Relaxed structures from a DFT study of the aqueous cleavage of the Si-Si bond of Si(SiH3)F2-SiH3 (a cluster model of silicon) by HCl; 3 further explicit waters, its parts already together

They can include metastable forms and fragments. Learned potentials proposed many of the starting structures.

The reactants' complex (1 Cl, 2 F, 13 H, 3 O and 3 Si atoms, singlet), relaxed in B3LYP-D4 in a continuum of water:
22
pbc="F F F"
F 1.369 0.323 -0.475
Si 0.766 1.676 0.208
F 2.031 2.704 -0.032
Si -0.989 2.561 -1.086
Si 0.623 1.437 2.545
Cl -1.688 -0.214 0.708
O 0.768 -2.867 -1.294
O -1.117 -1.423 -2.094
O 0.427 -2.451 1.158
H -0.488 3.767 -1.804
H -1.458 1.583 -2.098
H -2.111 2.979 -0.212
H 0.787 0.02 2.949
H -0.668 1.971 3.04
H 1.723 2.228 3.168
H -1.375 -0.971 -1.25
H 0.687 -2.743 -0.25
H 0.594 -3.802 -1.506
H -0.829 -0.71 -2.687
H -0.007 -2.282 -1.706
H 1.203 -2.061 1.591
H -0.248 -1.725 1.128

The products' complex (1 Cl, 2 F, 13 H, 3 O and 3 Si atoms, singlet), relaxed in B3LYP-D4 in a continuum of water:
22
pbc="F F F"
F 0.689 0.213 -1.914
Si -0.936 -0.133 -1.705
F -1.355 0.253 -3.225
Si -0.797 -2.383 -1.124
Si 0.266 -0.77 2.458
Cl -3.453 -0.573 -1.322
O -1.185 1.118 -0.629
O 2.584 1.372 -0.243
O 0.55 2.462 0.689
H 0.616 -2.852 -1.141
H -1.571 -3.199 -2.092
H -1.334 -2.583 0.243
H 1.028 0.166 3.32
H 0.922 -0.859 1.132
H 0.244 -2.114 3.086
H -0.185 1.978 0.162
H -2.096 1.159 -0.288
H 0.524 3.407 0.449
H -1.122 -0.277 2.293
H 3.009 0.775 0.395
H 1.467 2.048 0.346
H 2.137 0.791 -0.89

An intermediate (1 Cl, 2 F, 13 H, 3 O and 3 Si atoms, singlet), relaxed in B3LYP-D4 in a continuum of water:
22
pbc="F F F"
F 0.109 1.423 0.344
Si -0.528 0.147 1.145
F 0.831 -0.092 2.113
Si -2.179 0.769 2.685
Si -0.6 -1.898 0
Cl -2.608 0.575 -0.604
O 1.922 0.06 -2.173
O 2.939 0.112 0.168
O -0.288 1.12 -2.643
H -3.312 -0.186 2.616
H -2.665 2.144 2.406
H -1.637 0.741 4.074
H 0.499 -2.788 0.474
H -1.887 -2.572 0.301
H -0.45 -1.737 -1.466
H 3.61 -0.586 0.241
H 1.848 -0.872 -2.447
H 0.971 0.515 -2.298
H 2.36 -0.004 0.945
H 2.268 0.078 -1.198
H -1.012 0.968 -1.984
H -0.191 2.084 -2.699

An intermediate (1 Cl, 2 F, 13 H, 3 O and 3 Si atoms, singlet), relaxed in B3LYP-D4 in a continuum of water:
22
pbc="F F F"
F 2.825 2.191 -1.073
Si 2.688 1.206 0.188
F 2.993 -0.269 -0.385
Si 0.743 1.396 1.473
Si -0.412 0.925 -1.853
Cl 4.367 1.636 1.334
O 0.568 -2.004 -0.721
O -2.749 -0.408 0.707
O -1.227 -2.442 0.916
H 1.169 1.944 2.789
H -0.207 2.332 0.838
H 0.178 0.044 1.663
H -0.079 2.396 -2.016
H -1.844 1.116 -1.342
H -0.776 0.621 -3.301
H -2.413 0.14 -0.035
H -0.419 -2.277 0.211
H 1.447 -1.978 -0.308
H -3.664 -0.626 0.466
H 0.4 -1.054 -1.034
H -1.881 -1.643 0.83
H -1.705 -3.248 0.653

A reactant or product on its own (1 Cl, 2 F, 3 H and 2 Si atoms, singlet), relaxed in B3LYP-D4 in a continuum of water:
8
pbc="F F F"
F 0.614 1.172 1.848
Si -0.081 0.994 0.409
F 0.598 2.129 -0.506
Si 0.194 -1.153 -0.473
Cl -2.048 1.544 0.648
H -0.479 -1.171 -1.792
H 1.646 -1.415 -0.602
H -0.446 -2.099 0.47
